Relaxed structures from a DFT study of these cases:
- a 2-atom Mo cluster on bare Si(100), with buckled dimers (p(2×2))
- a single Mo adatom on bare Si(100), with buckled dimers (p(2×2))
- a 3-atom Mo cluster on bare Si(100), with buckled dimers (p(2×2))
- a 4-atom Mo cluster on bare Si(100), with buckled dimers (p(2×2))
- a 5-atom Mo cluster on bare Si(100), with buckled dimers (p(2×2))
- a 6-atom Mo cluster on bare Si(100), with buckled dimers (p(2×2))

They can include metastable forms and reference structures, such as a clean host or a free molecule. Learned potentials proposed many of the starting structures, and made any amorphous part.

A slab (H16Mo5Si56, net moment 1 μB), relaxed in r2SCAN+rVV10 with the first 32 atoms held:
77
Lattice="10.8715 0 0 0 10.8715 0 0 0 27.7" pbc="T T F"
H 0.814 0.798 2.007
H 6.227 0.815 2
H 1.92 1.904 2.007
H 7.338 1.927 2
H 3.515 3.532 2.007
H 8.969 3.509 2
H 4.622 4.638 2.007
H 10.08 4.621 2
H 6.25 6.233 2.007
H 0.791 6.251 2
H 7.356 7.34 2.007
H 1.903 7.362 2
H 3.533 8.945 2
H 8.951 8.968 2.007
H 4.644 10.056 2
H 10.057 10.074 2.007
Si 0 0 2.928
Si 5.436 0 2.928
Si 2.718 2.718 2.928
Si 8.154 2.718 2.928
Si 0 5.436 2.928
Si 5.436 5.436 2.928
Si 2.718 8.154 2.928
Si 8.154 8.154 2.928
Si 4.077 1.359 4.287
Si 9.513 1.359 4.287
Si 1.359 4.077 4.287
Si 6.795 4.077 4.287
Si 4.077 6.795 4.287
Si 9.513 6.795 4.287
Si 1.359 9.513 4.287
Si 6.795 9.513 4.287
Si 0.014 2.728 5.638
Si 5.419 2.726 5.643
Si 8.142 5.458 5.643
Si 0.011 8.118 5.63
Si 2.749 10.865 5.63
Si 8.149 10.853 5.638
Si 2.701 5.459 5.663
Si 5.409 8.176 5.662
Si 1.407 1.367 6.94
Si 9.509 9.461 6.94
Si 6.71 1.279 6.997
Si 4.058 4.086 6.985
Si 9.589 4.166 6.996
Si 6.782 6.818 6.985
Si 1.353 6.814 7.082
Si 4.055 9.522 7.081
Si 8.283 2.59 8.094
Si 0.153 10.719 8.166
Si 2.736 2.715 8.324
Si 5.448 5.425 8.301
Si 8.157 8.135 8.323
Si 5.37 0.022 8.524
Si 10.85 5.502 8.524
Si 2.575 8.297 8.487
Si 9.741 1.129 9.53
Si 6.854 4.017 9.57
Si 3.973 6.893 9.643
Si 1.359 3.972 9.764
Si 6.899 9.512 9.763
Si 3.946 1.402 9.852
Si 9.469 6.925 9.852
Si 1.236 9.636 9.907
Mo 7.34 1.499 10.13
Mo 9.372 3.53 10.131
Mo 5.386 5.487 10.949
Si 3.033 5.089 10.975
Si 5.784 7.836 10.973
Si 0.613 2.084 11.062
Si 5.266 2.953 11.093
Si 7.919 5.605 11.093
Si 8.786 10.258 11.062
Si 2.334 0.401 11.316
Si 10.47 8.538 11.314
Mo 9.269 1.602 11.998
Mo 7.611 3.259 11.977

A slab (H16Mo5Si56), relaxed in PBEsol with the first 32 atoms held:
77
Lattice="10.8715 0 0 0 10.8715 0 0 0 27.7" pbc="T T F"
H 0.814 0.798 2.007
H 6.227 0.815 2
H 1.92 1.904 2.007
H 7.338 1.927 2
H 3.515 3.532 2.007
H 8.969 3.509 2
H 4.622 4.638 2.007
H 10.08 4.621 2
H 6.25 6.233 2.007
H 0.791 6.251 2
H 7.356 7.34 2.007
H 1.903 7.362 2
H 3.533 8.945 2
H 8.951 8.968 2.007
H 4.644 10.056 2
H 10.057 10.074 2.007
Si 0 0 2.928
Si 5.436 0 2.928
Si 2.718 2.718 2.928
Si 8.154 2.718 2.928
Si 0 5.436 2.928
Si 5.436 5.436 2.928
Si 2.718 8.154 2.928
Si 8.154 8.154 2.928
Si 4.077 1.359 4.287
Si 9.513 1.359 4.287
Si 1.359 4.077 4.287
Si 6.795 4.077 4.287
Si 4.077 6.795 4.287
Si 9.513 6.795 4.287
Si 1.359 9.513 4.287
Si 6.795 9.513 4.287
Si 5.428 2.744 5.618
Si 10.866 2.739 5.641
Si 8.169 5.417 5.644
Si 2.669 5.479 5.635
Si 8.194 10.829 5.619
Si 2.708 10.869 5.647
Si 0.022 8.128 5.66
Si 5.43 8.15 5.653
Si 6.897 1.431 6.897
Si 4.044 4.118 6.909
Si 1.351 1.371 6.96
Si 6.766 6.737 6.96
Si 4.005 9.457 7.024
Si 9.521 9.467 6.995
Si 9.58 4.139 7.052
Si 1.31 6.762 7.115
Si 5.563 10.852 8.133
Si 2.667 2.812 8.236
Si 10.849 0.015 8.294
Si 5.333 5.464 8.301
Si 8.187 8.023 8.293
Si 8.232 2.735 8.364
Si 2.683 8.122 8.5
Si 10.858 5.422 8.614
Si 4.242 1.602 9.462
Si 6.922 9.511 9.546
Si 6.784 4.186 9.617
Si 1.391 9.666 9.749
Si 9.659 1.399 9.791
Si 1.456 3.991 9.834
Si 4.112 6.771 9.839
Si 9.299 6.736 9.915
Mo 4.297 9.908 10.03
Mo 6.734 1.535 10.24
Si 10.157 8.879 10.499
Si 2.333 0.688 10.88
Si 5.92 7.804 11.024
Si 8.594 10.544 11.095
Si 0.529 2.257 11.196
Si 4.535 3.535 11.188
Si 2.941 5.213 11.229
Si 7.503 5.766 11.262
Mo 6.774 3.165 11.842
Mo 6.212 10.235 11.826
Mo 4.601 1.043 11.853

A slab (H16Mo5Si56), relaxed in rev-vdW-DF2 with the first 32 atoms held:
77
Lattice="10.8715 0 0 0 10.8715 0 0 0 27.7" pbc="T T F"
H 0.814 0.798 2.007
H 6.227 0.815 2
H 1.92 1.904 2.007
H 7.338 1.927 2
H 3.515 3.532 2.007
H 8.969 3.509 2
H 4.622 4.638 2.007
H 10.08 4.621 2
H 6.25 6.233 2.007
H 0.791 6.251 2
H 7.356 7.34 2.007
H 1.903 7.362 2
H 3.533 8.945 2
H 8.951 8.968 2.007
H 4.644 10.056 2
H 10.057 10.074 2.007
Si 0 0 2.928
Si 5.436 0 2.928
Si 2.718 2.718 2.928
Si 8.154 2.718 2.928
Si 0 5.436 2.928
Si 5.436 5.436 2.928
Si 2.718 8.154 2.928
Si 8.154 8.154 2.928
Si 4.077 1.359 4.287
Si 9.513 1.359 4.287
Si 1.359 4.077 4.287
Si 6.795 4.077 4.287
Si 4.077 6.795 4.287
Si 9.513 6.795 4.287
Si 1.359 9.513 4.287
Si 6.795 9.513 4.287
Si 5.429 2.745 5.63
Si 8.185 10.837 5.635
Si 10.865 2.743 5.661
Si 8.166 5.423 5.66
Si 2.675 5.475 5.655
Si 0.023 8.125 5.675
Si 5.431 8.144 5.662
Si 2.705 10.87 5.656
Si 6.889 1.437 6.934
Si 4.051 4.113 6.942
Si 1.342 1.36 6.989
Si 6.779 6.756 6.996
Si 4.005 9.454 7.039
Si 9.514 9.465 7.012
Si 9.577 4.147 7.088
Si 1.321 6.764 7.15
Si 5.546 10.842 8.168
Si 10.847 0.003 8.326
Si 2.675 2.794 8.278
Si 5.351 5.462 8.337
Si 8.22 8.003 8.345
Si 8.228 2.732 8.407
Si 2.672 8.147 8.563
Si 10.855 5.433 8.664
Si 4.257 1.598 9.551
Si 6.923 9.521 9.575
Si 6.819 4.22 9.677
Si 9.646 1.373 9.828
Si 1.231 9.568 9.842
Si 1.452 3.976 9.883
Si 4.1 6.753 9.881
Si 9.421 6.864 10.005
Mo 4.325 9.907 10.184
Mo 6.744 1.603 10.4
Si 2.287 0.588 10.932
Si 5.928 7.788 11.07
Si 8.602 10.487 11.102
Si 0.518 2.232 11.276
Si 4.53 3.559 11.342
Si 2.901 5.235 11.323
Si 7.638 5.782 11.304
Si 10.371 8.703 11.355
Mo 6.253 10.218 11.928
Mo 4.569 1.016 11.952
Mo 6.789 3.247 11.966

A slab (H16Mo5Si56), relaxed in PBEsol with the first 32 atoms held:
77
Lattice="10.8715 0 0 0 10.8715 0 0 0 27.7" pbc="T T F"
H 0.814 0.798 2.007
H 6.227 0.815 2
H 1.92 1.904 2.007
H 7.338 1.927 2
H 3.515 3.532 2.007
H 8.969 3.509 2
H 4.622 4.638 2.007
H 10.08 4.621 2
H 6.25 6.233 2.007
H 0.791 6.251 2
H 7.356 7.34 2.007
H 1.903 7.362 2
H 3.533 8.945 2
H 8.951 8.968 2.007
H 4.644 10.056 2
H 10.057 10.074 2.007
Si 0 0 2.928
Si 5.436 0 2.928
Si 2.718 2.718 2.928
Si 8.154 2.718 2.928
Si 0 5.436 2.928
Si 5.436 5.436 2.928
Si 2.718 8.154 2.928
Si 8.154 8.154 2.928
Si 4.077 1.359 4.287
Si 9.513 1.359 4.287
Si 1.359 4.077 4.287
Si 6.795 4.077 4.287
Si 4.077 6.795 4.287
Si 9.513 6.795 4.287
Si 1.359 9.513 4.287
Si 6.795 9.513 4.287
Si 0.025 2.707 5.619
Si 5.391 2.735 5.618
Si 8.169 5.447 5.644
Si 0.034 8.129 5.641
Si 8.15 10.846 5.621
Si 2.655 5.496 5.659
Si 5.423 8.179 5.668
Si 2.761 10.839 5.665
Si 6.525 1.112 6.904
Si 1.416 1.384 6.941
Si 4.04 4.131 6.926
Si 9.545 9.499 6.921
Si 9.603 4.111 6.98
Si 6.858 6.862 6.97
Si 3.999 9.416 7.145
Si 1.366 6.869 7.168
Si 7.979 2.595 7.813
Si 5.321 5.614 8.18
Si 0.144 10.771 8.184
Si 2.756 2.748 8.292
Si 8.265 8.174 8.337
Si 0.173 5.396 8.577
Si 5.343 10.748 8.565
Si 2.698 8.159 8.754
Si 9.635 1.316 9.355
Si 6.717 4.233 9.359
Mo 9.131 3.752 9.581
Si 3.968 1.397 9.77
Si 6.955 9.489 9.785
Mo 7.096 1.627 9.921
Si 1.857 4.252 9.861
Si 4.312 6.748 9.934
Si 1.247 9.726 9.933
Si 9.626 7.252 10.05
Si 0.54 2.51 10.876
Si 5.092 3.15 10.889
Mo 10.416 5.035 10.915
Si 8.682 10.624 10.993
Si 7.845 5.977 11.073
Si 6.174 7.675 11.148
Si 2.147 0.702 11.187
Si 3.542 4.951 11.328
Si 10.381 8.981 11.439
Mo 9.095 2.072 11.699
Mo 7.367 3.624 11.668

A slab (H16Mo5Si56), relaxed in rev-vdW-DF2 with the first 32 atoms held:
77
Lattice="10.8715 0 0 0 10.8715 0 0 0 27.7" pbc="T T F"
H 0.814 0.798 2.007
H 6.227 0.815 2
H 1.92 1.904 2.007
H 7.338 1.927 2
H 3.515 3.532 2.007
H 8.969 3.509 2
H 4.622 4.638 2.007
H 10.08 4.621 2
H 6.25 6.233 2.007
H 0.791 6.251 2
H 7.356 7.34 2.007
H 1.903 7.362 2
H 3.533 8.945 2
H 8.951 8.968 2.007
H 4.644 10.056 2
H 10.057 10.074 2.007
Si 0 0 2.928
Si 5.436 0 2.928
Si 2.718 2.718 2.928
Si 8.154 2.718 2.928
Si 0 5.436 2.928
Si 5.436 5.436 2.928
Si 2.718 8.154 2.928
Si 8.154 8.154 2.928
Si 4.077 1.359 4.287
Si 9.513 1.359 4.287
Si 1.359 4.077 4.287
Si 6.795 4.077 4.287
Si 4.077 6.795 4.287
Si 9.513 6.795 4.287
Si 1.359 9.513 4.287
Si 6.795 9.513 4.287
Si 0.024 2.708 5.64
Si 5.388 2.741 5.618
Si 8.159 10.837 5.625
Si 8.172 5.445 5.664
Si 2.66 5.492 5.675
Si 0.032 8.131 5.659
Si 5.424 8.179 5.684
Si 2.76 10.839 5.678
Si 6.545 1.132 6.894
Si 1.418 1.382 6.971
Si 4.052 4.134 6.955
Si 9.59 4.097 7.025
Si 6.857 6.86 7
Si 9.551 9.504 6.958
Si 1.363 6.863 7.194
Si 4.005 9.424 7.174
Si 7.975 2.573 7.907
Si 5.328 5.614 8.235
Si 0.147 10.777 8.24
Si 2.78 2.736 8.325
Si 8.257 8.185 8.377
Si 0.168 5.387 8.619
Si 5.368 10.779 8.575
Si 2.699 8.159 8.784
Si 6.709 4.236 9.444
Si 9.656 1.316 9.451
Mo 9.128 3.753 9.672
Si 3.994 1.405 9.836
Si 6.938 9.491 9.841
Si 1.844 4.22 9.896
Si 4.301 6.755 9.991
Si 1.266 9.729 9.991
Mo 7.1 1.643 10.063
Si 9.596 7.256 10.115
Si 0.575 2.498 11.022
Si 5.076 3.179 11.006
Mo 10.41 5.048 10.996
Si 8.679 10.611 11.082
Si 7.802 6.05 11.213
Si 2.222 0.657 11.309
Si 6.092 7.757 11.289
Si 3.473 4.986 11.418
Si 10.406 8.962 11.524
Mo 9.1 2.073 11.814
Mo 7.37 3.669 11.782

A slab (H16Mo6Si56), relaxed in r2SCAN+rVV10 with the first 32 atoms held:
78
Lattice="10.8715 0 0 0 10.8715 0 0 0 27.7" pbc="T T F"
H 0.814 0.798 2.007
H 6.227 0.815 2
H 1.92 1.904 2.007
H 7.338 1.927 2
H 3.515 3.532 2.007
H 8.969 3.509 2
H 4.622 4.638 2.007
H 10.08 4.621 2
H 6.25 6.233 2.007
H 0.791 6.251 2
H 7.356 7.34 2.007
H 1.903 7.362 2
H 3.533 8.945 2
H 8.951 8.968 2.007
H 4.644 10.056 2
H 10.057 10.074 2.007
Si 0 0 2.928
Si 5.436 0 2.928
Si 2.718 2.718 2.928
Si 8.154 2.718 2.928
Si 0 5.436 2.928
Si 5.436 5.436 2.928
Si 2.718 8.154 2.928
Si 8.154 8.154 2.928
Si 4.077 1.359 4.287
Si 9.513 1.359 4.287
Si 1.359 4.077 4.287
Si 6.795 4.077 4.287
Si 4.077 6.795 4.287
Si 9.513 6.795 4.287
Si 1.359 9.513 4.287
Si 6.795 9.513 4.287
Si 2.728 -0.001 5.641
Si 10.851 2.72 5.64
Si 2.744 5.416 5.641
Si 8.152 5.42 5.639
Si 5.431 8.168 5.641
Si 10.855 8.177 5.641
Si 8.116 0.041 5.663
Si 5.48 2.676 5.663
Si 1.35 1.354 6.953
Si 4.12 4.049 6.963
Si 9.429 3.997 7.035
Si 1.366 6.8 6.962
Si 6.788 6.79 6.95
Si 4.135 9.575 7.031
Si 9.489 9.556 6.963
Si 6.803 1.363 7.156
Si 10.84 5.407 8.243
Si 10.805 0.072 8.31
Si 2.76 2.672 8.264
Si 5.51 5.368 8.304
Si 2.741 8.177 8.291
Si 8.11 8.199 8.26
Si 8.157 2.719 8.613
Si 5.428 10.864 8.568
Si 1.407 4.059 9.585
Si 4.133 6.746 9.597
Si 9.484 6.839 9.582
Si 1.304 9.559 9.607
Si 3.985 1.422 9.834
Si 6.861 9.422 9.833
Si 9.62 1.329 9.902
Si 6.762 4.178 9.896
Mo 1.319 6.763 10.185
Si 3.341 4.822 10.908
Si 10.257 8.764 10.935
Si 2.177 0.445 11.061
Si 5.894 7.607 11.061
Si 0.489 2.439 11.176
Si 4.986 3.156 11.167
Si 7.87 5.915 11.165
Si 8.597 10.419 11.167
Mo 1.065 4.919 12.012
Mo 10.35 6.474 12.002
Mo 3.482 7.152 12.027
Mo 1.724 8.906 12.041
Mo 3.994 9.418 12.044

A slab (H16Mo6Si56, net moment 4 μB), relaxed in r2SCAN+rVV10 with the first 32 atoms held:
78
Lattice="10.8715 0 0 0 10.8715 0 0 0 27.7" pbc="T T F"
H 0.814 0.798 2.007
H 6.227 0.815 2
H 1.92 1.904 2.007
H 7.338 1.927 2
H 3.515 3.532 2.007
H 8.969 3.509 2
H 4.622 4.638 2.007
H 10.08 4.621 2
H 6.25 6.233 2.007
H 0.791 6.251 2
H 7.356 7.34 2.007
H 1.903 7.362 2
H 3.533 8.945 2
H 8.951 8.968 2.007
H 4.644 10.056 2
H 10.057 10.074 2.007
Si 0 0 2.928
Si 5.436 0 2.928
Si 2.718 2.718 2.928
Si 8.154 2.718 2.928
Si 0 5.436 2.928
Si 5.436 5.436 2.928
Si 2.718 8.154 2.928
Si 8.154 8.154 2.928
Si 4.077 1.359 4.287
Si 9.513 1.359 4.287
Si 1.359 4.077 4.287
Si 6.795 4.077 4.287
Si 4.077 6.795 4.287
Si 9.513 6.795 4.287
Si 1.359 9.513 4.287
Si 6.795 9.513 4.287
Si 2.702 0.001 5.638
Si 5.403 2.747 5.644
Si 10.867 2.738 5.629
Si 8.17 5.435 5.63
Si 5.433 8.142 5.638
Si 8.188 10.835 5.644
Si 2.683 5.475 5.663
Si 0.044 8.115 5.663
Si 6.858 1.418 6.936
Si 1.326 1.355 6.958
Si 4.028 4.113 6.985
Si 9.603 4.17 7.01
Si 6.787 6.765 6.958
Si 3.998 9.438 6.997
Si 9.553 9.46 6.986
Si 1.352 6.784 7.155
Si 5.436 0.004 8.12
Si 2.594 2.792 8.285
Si 8.221 2.784 8.258
Si 5.397 5.466 8.321
Si 8.227 8.029 8.285
Si 0.031 10.832 8.32
Si 10.868 5.432 8.603
Si 2.722 8.157 8.583
Si 9.531 1.36 9.614
Si 4.064 1.539 9.565
Si 6.796 4.093 9.615
Si 6.976 9.499 9.565
Si 1.388 3.991 9.898
Si 4.197 6.765 9.88
Si 9.427 6.824 9.899
Si 1.329 9.631 9.88
Mo 6.668 1.231 10.052
Mo 4.509 9.943 10.173
Si 4.804 3.414 11.035
Si 8.849 10.242 11.034
Si 2.354 0.594 11.14
Si 6.031 7.788 11.14
Si 0.287 2.256 11.172
Si 3.119 5.048 11.2
Si 7.692 5.721 11.172
Si 10.482 8.556 11.199
Mo 4.807 1.022 11.954
Mo 8.661 1.633 11.965
Mo 7.067 3.225 11.965
Mo 6.457 10.241 11.954

A slab (H16Mo6Si56, net moment 2 μB), relaxed in r2SCAN+rVV10 with the first 32 atoms held:
78
Lattice="10.8715 0 0 0 10.8715 0 0 0 27.7" pbc="T T F"
H 0.814 0.798 2.007
H 6.227 0.815 2
H 1.92 1.904 2.007
H 7.338 1.927 2
H 3.515 3.532 2.007
H 8.969 3.509 2
H 4.622 4.638 2.007
H 10.08 4.621 2
H 6.25 6.233 2.007
H 0.791 6.251 2
H 7.356 7.34 2.007
H 1.903 7.362 2
H 3.533 8.945 2
H 8.951 8.968 2.007
H 4.644 10.056 2
H 10.057 10.074 2.007
Si 0 0 2.928
Si 5.436 0 2.928
Si 2.718 2.718 2.928
Si 8.154 2.718 2.928
Si 0 5.436 2.928
Si 5.436 5.436 2.928
Si 2.718 8.154 2.928
Si 8.154 8.154 2.928
Si 4.077 1.359 4.287
Si 9.513 1.359 4.287
Si 1.359 4.077 4.287
Si 6.795 4.077 4.287
Si 4.077 6.795 4.287
Si 9.513 6.795 4.287
Si 1.359 9.513 4.287
Si 6.795 9.513 4.287
Si 2.716 0.005 5.633
Si 8.173 5.428 5.632
Si 5.442 8.134 5.605
Si 8.136 10.867 5.649
Si 0.034 2.722 5.652
Si 5.398 2.749 5.661
Si 2.669 5.473 5.661
Si 0.035 8.119 5.664
Si 6.795 6.783 6.944
Si 4.017 9.419 6.941
Si 9.534 9.507 6.945
Si 1.427 1.396 7.016
Si 6.74 1.353 7
Si 4.037 4.139 6.993
Si 9.625 4.167 7.01
Si 1.335 6.771 7.156
Si 8.198 2.765 8.172
Si 5.397 5.512 8.318
Si 8.215 8.084 8.25
Si 5.348 10.721 8.305
Si 0.048 10.858 8.264
Si 2.709 2.829 8.416
Si 2.743 8.156 8.501
Si 10.844 5.433 8.629
Si 6.764 4.079 9.54
Si 6.983 9.555 9.547
Si 9.6 1.429 9.571
Si 1.308 9.575 9.758
Mo 6.807 1.342 9.872
Si 4.294 1.901 9.92
Si 4.191 6.839 9.879
Si 9.42 6.904 9.876
Si 1.425 4.056 9.956
Mo 4.624 10.386 10.62
Si 9.005 10.258 10.827
Si 2.339 0.538 10.953
Si 0.39 2.22 11.204
Si 7.61 5.967 11.195
Si 5.937 8.006 11.15
Si 10.583 8.523 11.244
Si 2.962 5.352 11.316
Si 4.74 3.822 11.421
Mo 7.128 3.542 11.836
Mo 8.661 1.635 11.914
Mo 6.836 10.516 12.003
Mo 5.507 1.515 12.206

A slab (H16Mo6Si56, net moment 1 μB), relaxed in r2SCAN+rVV10 with the first 32 atoms held:
78
Lattice="10.8715 0 0 0 10.8715 0 0 0 27.7" pbc="T T F"
H 0.814 0.798 2.007
H 6.227 0.815 2
H 1.92 1.904 2.007
H 7.338 1.927 2
H 3.515 3.532 2.007
H 8.969 3.509 2
H 4.622 4.638 2.007
H 10.08 4.621 2
H 6.25 6.233 2.007
H 0.791 6.251 2
H 7.356 7.34 2.007
H 1.903 7.362 2
H 3.533 8.945 2
H 8.951 8.968 2.007
H 4.644 10.056 2
H 10.057 10.074 2.007
Si 0 0 2.928
Si 5.436 0 2.928
Si 2.718 2.718 2.928
Si 8.154 2.718 2.928
Si 0 5.436 2.928
Si 5.436 5.436 2.928
Si 2.718 8.154 2.928
Si 8.154 8.154 2.928
Si 4.077 1.359 4.287
Si 9.513 1.359 4.287
Si 1.359 4.077 4.287
Si 6.795 4.077 4.287
Si 4.077 6.795 4.287
Si 9.513 6.795 4.287
Si 1.359 9.513 4.287
Si 6.795 9.513 4.287
Si 2.668 0.037 5.614
Si 5.436 2.764 5.638
Si 2.688 5.456 5.574
Si 5.442 8.132 5.619
Si 8.186 10.867 5.646
Si 10.864 2.72 5.71
Si 8.212 5.367 5.678
Si 10.839 8.169 5.68
Si 4.103 4.229 6.92
Si 3.948 9.448 6.881
Si 6.876 1.437 6.953
Si 1.302 6.706 6.968
Si 6.853 6.778 6.95
Si 1.39 1.376 7.072
Si 9.519 9.559 7.111
Si 9.507 4.002 7.21
Si 5.543 10.724 7.972
Si 2.898 2.769 8.234
Si 5.397 5.616 8.332
Si 2.591 8.113 8.287
Si 8.27 7.999 8.381
Si 0.021 0.057 8.505
Si 0.051 5.419 8.528
Si 8.098 2.619 8.618
Si 6.287 9.036 9.347
Si 6.263 3.84 9.612
Si 0.794 8.857 9.646
Si 1.746 4.161 9.775
Si 4.16 7.218 9.782
Si 9.931 7.164 9.833
Si 4.612 0.325 10.009
Si 9.157 0.962 10.105
Mo 4.02 2.667 10.506
Mo 0.446 0.045 10.987
Si 3.604 5.218 10.961
Mo 7.766 7.957 11.003
Si 1.431 2.281 11.098
Si 7.309 5.489 11.13
Si 7.228 10.547 11.127
Mo 4.961 9.08 11.358
Si 2.466 9.392 11.356
Si 9.539 9.472 11.52
Mo 3.155 0.742 11.903
Mo 5.483 4.127 12.007
Si 5.572 6.778 12.042
Si 5.616 1.317 12.146

A slab (H16Mo6Si56), relaxed in PBEsol with the first 32 atoms held:
78
Lattice="10.8715 0 0 0 10.8715 0 0 0 27.7" pbc="T T F"
H 0.814 0.798 2.007
H 6.227 0.815 2
H 1.92 1.904 2.007
H 7.338 1.927 2
H 3.515 3.532 2.007
H 8.969 3.509 2
H 4.622 4.638 2.007
H 10.08 4.621 2
H 6.25 6.233 2.007
H 0.791 6.251 2
H 7.356 7.34 2.007
H 1.903 7.362 2
H 3.533 8.945 2
H 8.951 8.968 2.007
H 4.644 10.056 2
H 10.057 10.074 2.007
Si 0 0 2.928
Si 5.436 0 2.928
Si 2.718 2.718 2.928
Si 8.154 2.718 2.928
Si 0 5.436 2.928
Si 5.436 5.436 2.928
Si 2.718 8.154 2.928
Si 8.154 8.154 2.928
Si 4.077 1.359 4.287
Si 9.513 1.359 4.287
Si 1.359 4.077 4.287
Si 6.795 4.077 4.287
Si 4.077 6.795 4.287
Si 9.513 6.795 4.287
Si 1.359 9.513 4.287
Si 6.795 9.513 4.287
Si 0.005 2.72 5.626
Si 5.418 2.746 5.646
Si 8.16 5.436 5.622
Si 8.206 10.81 5.63
Si 2.682 5.479 5.656
Si 0.066 8.097 5.652
Si 5.439 8.141 5.651
Si 2.717 10.848 5.656
Si 6.921 1.422 6.895
Si 1.328 1.334 6.963
Si 4.021 4.119 6.977
Si 9.642 4.206 6.971
Si 6.774 6.744 6.966
Si 3.99 9.392 7.044
Si 9.563 9.422 6.964
Si 1.362 6.778 7.17
Si 5.083 0.381 7.835
Si 8.246 2.827 8.207
Si 2.531 2.85 8.27
Si 5.357 5.48 8.347
Si 8.232 8.004 8.271
Si 0.029 10.789 8.308
Si 10.849 5.434 8.625
Si 2.702 8.145 8.658
Si 6.947 9.536 9.408
Si 9.471 1.322 9.515
Si 4.074 1.672 9.477
Si 6.697 3.979 9.545
Mo 6.663 1.191 9.685
Mo 4.571 9.907 9.81
Si 1.318 3.968 9.935
Si 9.335 6.747 9.91
Si 4.208 6.803 9.938
Si 1.291 9.606 9.904
Si 2.387 0.571 11.036
Si 8.881 10.092 10.987
Si 0.245 2.142 11.159
Si 4.608 3.506 11.176
Si 7.56 5.622 11.177
Si 6.019 7.864 11.16
Si 10.494 8.428 11.219
Si 2.96 5.164 11.259
Mo 4.864 1.041 11.715
Mo 8.581 1.48 11.791
Mo 6.919 3.073 11.813
Mo 6.535 10.31 11.787

A slab (H16Mo6Si56), relaxed in rev-vdW-DF2 with the first 32 atoms held:
78
Lattice="10.8715 0 0 0 10.8715 0 0 0 27.7" pbc="T T F"
H 0.814 0.798 2.007
H 6.227 0.815 2
H 1.92 1.904 2.007
H 7.338 1.927 2
H 3.515 3.532 2.007
H 8.969 3.509 2
H 4.622 4.638 2.007
H 10.08 4.621 2
H 6.25 6.233 2.007
H 0.791 6.251 2
H 7.356 7.34 2.007
H 1.903 7.362 2
H 3.533 8.945 2
H 8.951 8.968 2.007
H 4.644 10.056 2
H 10.057 10.074 2.007
Si 0 0 2.928
Si 5.436 0 2.928
Si 2.718 2.718 2.928
Si 8.154 2.718 2.928
Si 0 5.436 2.928
Si 5.436 5.436 2.928
Si 2.718 8.154 2.928
Si 8.154 8.154 2.928
Si 4.077 1.359 4.287
Si 9.513 1.359 4.287
Si 1.359 4.077 4.287
Si 6.795 4.077 4.287
Si 4.077 6.795 4.287
Si 9.513 6.795 4.287
Si 1.359 9.513 4.287
Si 6.795 9.513 4.287
Si 2.682 0.026 5.622
Si 5.456 8.122 5.623
Si 0.01 2.728 5.654
Si 5.405 2.738 5.665
Si 2.67 5.484 5.674
Si 8.158 5.454 5.655
Si 0.052 8.102 5.675
Si 8.179 10.836 5.667
Si 3.958 9.399 6.888
Si 1.359 1.375 7.027
Si 6.795 1.356 6.981
Si 4.041 4.14 6.996
Si 9.634 4.204 7.019
Si 6.806 6.801 7.032
Si 9.579 9.472 7.001
Si 1.347 6.78 7.203
Si 8.219 2.786 8.207
Si 5.296 10.736 8.186
Si 2.641 2.838 8.361
Si 5.389 5.49 8.378
Si 8.272 8.078 8.372
Si 0.059 10.824 8.377
Si 2.764 8.204 8.556
Si 10.863 5.423 8.672
Si 9.483 1.345 9.592
Si 4.203 1.624 9.593
Si 6.772 4.04 9.601
Si 7.078 9.652 9.614
Mo 6.706 1.281 9.779
Si 4.206 6.847 9.921
Si 1.407 9.64 9.93
Si 1.419 4.014 9.999
Si 9.447 6.843 10
Mo 4.601 10.018 10.429
Si 2.494 0.632 11.194
Si 6.063 7.927 11.194
Si 0.325 2.218 11.293
Si 7.647 5.748 11.296
Si 2.924 5.372 11.374
Si 10.794 8.353 11.378
Si 4.637 3.807 11.802
Si 9.234 10.076 11.803
Mo 5.05 1.316 11.923
Mo 8.725 1.57 11.874
Mo 7.008 3.276 11.886
Mo 6.733 10.521 11.936

A slab (H16Mo6Si56), relaxed in PBEsol with the first 32 atoms held:
78
Lattice="10.8715 0 0 0 10.8715 0 0 0 27.7" pbc="T T F"
H 0.814 0.798 2.007
H 6.227 0.815 2
H 1.92 1.904 2.007
H 7.338 1.927 2
H 3.515 3.532 2.007
H 8.969 3.509 2
H 4.622 4.638 2.007
H 10.08 4.621 2
H 6.25 6.233 2.007
H 0.791 6.251 2
H 7.356 7.34 2.007
H 1.903 7.362 2
H 3.533 8.945 2
H 8.951 8.968 2.007
H 4.644 10.056 2
H 10.057 10.074 2.007
Si 0 0 2.928
Si 5.436 0 2.928
Si 2.718 2.718 2.928
Si 8.154 2.718 2.928
Si 0 5.436 2.928
Si 5.436 5.436 2.928
Si 2.718 8.154 2.928
Si 8.154 8.154 2.928
Si 4.077 1.359 4.287
Si 9.513 1.359 4.287
Si 1.359 4.077 4.287
Si 6.795 4.077 4.287
Si 4.077 6.795 4.287
Si 9.513 6.795 4.287
Si 1.359 9.513 4.287
Si 6.795 9.513 4.287
Si 2.704 0.015 5.625
Si 8.164 5.441 5.635
Si 5.453 8.13 5.598
Si 0.03 2.72 5.651
Si 5.397 2.749 5.656
Si 2.662 5.483 5.655
Si 0.044 8.108 5.662
Si 8.146 10.856 5.652
Si 3.999 9.406 6.899
Si 9.553 9.497 6.947
Si 6.735 1.338 6.978
Si 1.41 1.388 7.02
Si 4.032 4.149 6.977
Si 9.639 4.195 6.995
Si 6.806 6.808 6.965
Si 1.339 6.77 7.168
Si 8.213 2.757 8.121
Si 5.382 5.533 8.306
Si 8.232 8.108 8.287
Si 5.311 10.712 8.272
Si 0.046 10.847 8.289
Si 2.688 2.842 8.387
Si 2.766 8.164 8.501
Si 10.842 5.432 8.641
Si 9.515 1.36 9.546
Si 6.762 4.069 9.469
Si 7.06 9.661 9.549
Mo 6.785 1.352 9.739
Si 4.297 1.911 9.83
Si 1.368 9.598 9.779
Si 4.218 6.861 9.886
Si 9.411 6.886 9.901
Si 1.401 4.021 9.954
Mo 4.613 10.366 10.554
Si 2.381 0.602 10.965
Si 5.993 8.051 11.132
Si 9.166 10.146 11.085
Si 0.382 2.162 11.212
Si 7.57 5.898 11.168
Si 2.94 5.357 11.31
Si 10.736 8.407 11.256
Si 4.734 3.823 11.458
Mo 7.127 3.43 11.725
Mo 8.745 1.572 11.849
Mo 6.891 10.574 11.922
Mo 5.444 1.495 12.08
